Relaxed structures: Pm-3m NdCd(111) on R-3c GaF3(01-12)

2 cells of NdCd(111) on 2 of GaF3(01-12), with [10-1] along [01-1-1]; the film is strained by +3.1% and −3.7% in the plane and +0.4% along its normal. The learned potential PET-MAD placed the film on the substrate, for up to three pairs of terminations. DFT then relaxed up to 6 Å on each side of the interface, with the rest of the substrate held and the rest of the film rigid, and the same atoms of each slab alone.

The interface (12 Cd, 72 F, 24 Ga and 12 Nd atoms), relaxed in r2SCAN+rVV10:
120
Lattice="0 5.2051 0 -9.6583 0 0 0 0 48" pbc="T T F"
F -7.863 4.509 6.644
F -3.034 4.509 6.644
F -5.623 0.238 7.92
F -0.794 0.238 7.92
F -6.17 2.786 7.862
F -1.341 2.786 7.862
Ga -7.199 4.38 8.253
Ga -2.37 4.38 8.253
Ga -4.832 1.753 8.592
Ga -0.003 1.753 8.592
F -8.097 0.807 8.858
F -3.268 0.807 8.858
F -8.685 3.287 8.868
F -3.856 3.287 8.868
F -6.631 4.224 10.117
F -1.802 4.224 10.117
F -5.55 1.61 10.277
F -0.721 1.61 10.277
F -8.141 2.462 11.483
F -3.312 2.462 11.483
F -8.768 5.069 11.477
F -3.938 5.069 11.477
Ga -7.233 4.059 11.923
Ga -2.404 4.059 11.923
Ga -9.652 1.45 12
Ga -4.822 1.45 12
F -6.365 0.453 12.44
F -1.536 0.453 12.44
F -5.708 3.056 12.44
F -0.879 3.056 12.44
F -9.001 1.268 13.725
F -4.172 1.268 13.725
F -7.901 3.871 13.725
F -3.072 3.871 13.725
F -6.365 2.083 15.01
F -1.536 2.083 15.01
F -5.708 4.686 15.01
F -0.879 4.686 15.01
Ga -4.829 1.087 15.491
Ga 0 1.087 15.491
Ga -7.244 3.69 15.491
Ga -2.415 3.69 15.491
F -8.122 0.091 15.972
F -3.293 0.091 15.972
F -8.78 2.693 15.972
F -3.95 2.693 15.972
F -5.487 0.906 17.257
F -0.657 0.906 17.257
F -6.586 3.508 17.257
F -1.757 3.508 17.257
F -8.122 1.721 18.542
F -3.293 1.721 18.542
F -8.78 4.324 18.542
F -3.95 4.324 18.542
Ga -4.829 0.725 19.023
Ga 0 0.725 19.023
Ga -7.244 3.327 19.023
Ga -2.415 3.327 19.023
F -5.708 2.331 19.503
F -0.879 2.331 19.503
F -6.365 4.934 19.503
F -1.536 4.934 19.503
F -9.001 0.543 20.788
F -4.172 0.543 20.788
F -7.901 3.146 20.788
F -3.072 3.146 20.788
F -6.365 1.359 22.073
F -1.536 1.359 22.073
F -5.708 3.961 22.073
F -0.879 3.961 22.073
Ga -4.845 0.358 22.53
Ga -0.006 0.363 22.544
Ga -7.244 2.965 22.544
Ga -2.423 2.955 22.563
F -8.769 1.946 23.046
F -3.961 1.94 22.995
F -8.155 4.555 23.03
F -3.328 4.55 22.991
F -5.543 0.186 24.337
F -6.615 2.85 24.291
F -1.748 2.772 24.289
F -0.433 0.241 24.479
F -3.133 0.551 25.237
F -4.053 3.217 25.308
Ga -4.61 4.865 25.851
F -7.7 4.768 26.005
Ga -2.502 2.209 26.089
Ga -7.142 2.433 26.168
Ga -9.546 4.923 26.157
F -9.499 3.083 26.343
F -1.508 4.788 27.003
F -4.928 0.96 27.117
F -5.614 3.861 27.097
F -9.103 0.839 27.617
Nd -6.865 0.162 28.513
Nd -1.064 2.959 28.665
F -8.427 3.553 28.826
F -3.053 4.01 29.022
Cd -5.096 2.519 30.321
Cd -0.159 0.38 30.602
Nd -3.213 5.137 31.049
Nd -7.952 2.858 31.221
Cd -6.283 0.155 32.218
Cd -1.476 2.627 32.257
Nd -4.572 2.687 33.542
Nd -9.428 0.049 33.625
Cd -2.904 0.059 34.495
Cd -7.733 2.662 34.495
Nd -6.123 0.059 35.603
Nd -1.294 2.662 35.603
Cd -9.29 0.059 36.834
Cd -4.461 2.661 36.834
Nd -2.785 0.052 37.86
Nd -7.614 2.654 37.86
Cd -5.957 0.046 39.227
Cd -1.128 2.648 39.227
Nd -9.111 0.043 40.198
Nd -4.282 2.645 40.198
Cd -2.57 0.043 41.041
Cd -7.399 2.645 41.041

The strained slab of Pm-3m NdCd(111) alone (12 Cd and 12 Nd atoms), relaxed in r2SCAN+rVV10:
24
Lattice="0 5.2051 0 -9.6583 0 0 0 0 25.6" pbc="T T F"
Nd -6.522 0.062 6.998
Nd -1.657 2.666 6.98
Cd -0.022 0.062 7.912
Cd -4.824 2.665 7.906
Nd -3.176 0.062 9.061
Nd -7.998 2.664 9.065
Cd -6.348 0.063 10.176
Cd -1.518 2.666 10.168
Nd -9.505 0.061 11.301
Nd -4.653 2.664 11.306
Cd -2.979 0.061 12.332
Cd -7.808 2.663 12.332
Nd -6.199 0.061 13.44
Nd -1.37 2.663 13.44
Cd -9.365 0.061 14.672
Cd -4.536 2.663 14.672
Nd -2.861 0.054 15.698
Nd -7.69 2.656 15.698
Cd -6.033 0.048 17.064
Cd -1.204 2.65 17.064
Nd -9.187 0.044 18.036
Nd -4.357 2.647 18.036
Cd -2.645 0.045 18.879
Cd -7.474 2.647 18.879

The interface (12 Cd, 72 F, 24 Ga and 12 Nd atoms), relaxed in r2SCAN+rVV10:
120
Lattice="0 5.2051 0 -9.6583 0 0 0 0 48" pbc="T T F"
F -7.863 4.509 6.9
F -3.034 4.509 6.9
F -6.17 2.786 8.117
F -1.341 2.786 8.117
F -5.623 0.238 8.175
F -0.794 0.238 8.175
Ga -7.199 4.38 8.509
Ga -2.37 4.38 8.509
Ga -4.832 1.753 8.847
Ga -0.003 1.753 8.847
F -8.097 0.807 9.113
F -3.268 0.807 9.113
F -8.685 3.287 9.124
F -3.856 3.287 9.124
F -6.631 4.224 10.373
F -1.802 4.224 10.373
F -5.55 1.61 10.532
F -0.721 1.61 10.532
F -8.141 2.462 11.738
F -3.312 2.462 11.738
F -8.768 5.069 11.733
F -3.938 5.069 11.733
Ga -7.233 4.059 12.178
Ga -2.404 4.059 12.178
Ga -9.652 1.45 12.255
Ga -4.822 1.45 12.255
F -6.365 0.453 12.696
F -1.536 0.453 12.696
F -5.708 3.056 12.696
F -0.879 3.056 12.696
F -9.001 1.268 13.981
F -4.172 1.268 13.981
F -7.901 3.871 13.981
F -3.072 3.871 13.981
F -6.365 2.083 15.266
F -1.536 2.083 15.266
F -5.708 4.686 15.266
F -0.879 4.686 15.266
Ga -4.829 1.087 15.746
Ga 0 1.087 15.746
Ga -7.244 3.69 15.746
Ga -2.415 3.69 15.746
F -8.122 0.091 16.227
F -3.293 0.091 16.227
F -8.78 2.693 16.227
F -3.95 2.693 16.227
F -5.487 0.906 17.512
F -0.657 0.906 17.512
F -6.586 3.508 17.512
F -1.757 3.508 17.512
F -8.122 1.721 18.797
F -3.293 1.721 18.797
F -8.78 4.324 18.797
F -3.95 4.324 18.797
Ga -4.829 0.725 19.278
Ga 0 0.725 19.278
Ga -7.244 3.327 19.278
Ga -2.415 3.327 19.278
F -5.708 2.331 19.759
F -0.879 2.331 19.759
F -6.365 4.934 19.759
F -1.536 4.934 19.759
F -9.001 0.543 21.044
F -4.172 0.543 21.044
F -7.901 3.146 21.044
F -3.072 3.146 21.044
F -6.365 1.359 22.329
F -1.536 1.359 22.329
F -5.708 3.961 22.329
F -0.879 3.961 22.329
Ga -9.657 0.364 22.752
Ga -4.827 0.362 22.774
Ga -7.228 2.958 22.853
Ga -2.402 2.957 22.854
F -8.773 1.955 23.26
F -3.949 1.957 23.259
F -8.137 4.563 23.256
F -3.305 4.562 23.259
F -5.49 0.216 24.536
F -0.708 0.215 24.481
F -6.65 2.818 24.671
F -1.831 2.798 24.665
F -7.907 0.734 25.591
F -3.068 0.731 25.614
F -8.905 3.432 25.601
F -4.08 3.422 25.635
Ga -9.467 5.109 26.045
Ga -4.604 5.09 26.131
Ga -7.462 2.499 26.475
Ga -2.606 2.466 26.495
F -0.543 1.462 26.838
F -5.281 1.448 26.942
F -1.31 4.264 26.866
F -6.117 4.315 26.999
F -8.764 5.034 27.943
F -3.766 4.948 28.021
Nd -1.519 0.407 28.749
Nd -6.55 0.599 28.744
Cd -3.773 2.732 29.192
Cd -8.607 2.903 29.448
Cd -1.419 2.815 30.884
Cd -6.032 3.43 30.897
Nd -3.983 1.248 31.979
Nd -8.767 4.624 32.042
Cd -7.085 1.806 33.159
Cd -2.288 4.134 33.271
Nd -0.645 1.647 34.215
Nd -5.475 4.25 34.215
Cd -3.865 1.647 35.323
Cd -8.694 4.25 35.323
Nd -6.989 1.64 36.467
Nd -2.16 4.242 36.467
Cd -0.473 1.639 37.706
Cd -5.302 4.241 37.706
Nd -3.595 1.629 38.801
Nd -8.424 4.232 38.801
Cd -6.692 1.624 39.854
Cd -1.863 4.227 39.854
Nd -0.178 1.613 40.967
Nd -5.008 4.216 40.967

The strained slab of Pm-3m NdCd(111) alone (12 Cd and 12 Nd atoms), relaxed in r2SCAN+rVV10:
24
Lattice="0 5.2051 0 -9.6583 0 0 0 0 25.6" pbc="T T F"
Cd -8.808 4.182 6.866
Cd -4.04 1.58 6.959
Nd -2.248 4.182 7.791
Nd -7.167 1.579 7.854
Cd -5.418 4.182 8.627
Cd -0.658 1.58 8.802
Nd -3.869 1.58 10.018
Nd -8.614 4.183 10.008
Cd -2.155 4.182 11.05
Cd -7.021 1.58 11.126
Nd -0.51 1.579 12.159
Nd -5.339 4.182 12.159
Cd -3.729 1.579 13.267
Cd -8.558 4.182 13.267
Nd -6.853 1.572 14.411
Nd -2.024 4.175 14.411
Cd -0.337 1.571 15.65
Cd -5.166 4.174 15.65
Nd -3.459 1.562 16.745
Nd -8.289 4.164 16.745
Cd -6.556 1.556 17.798
Cd -1.727 4.159 17.798
Nd -0.043 1.546 18.911
Nd -4.872 4.148 18.911
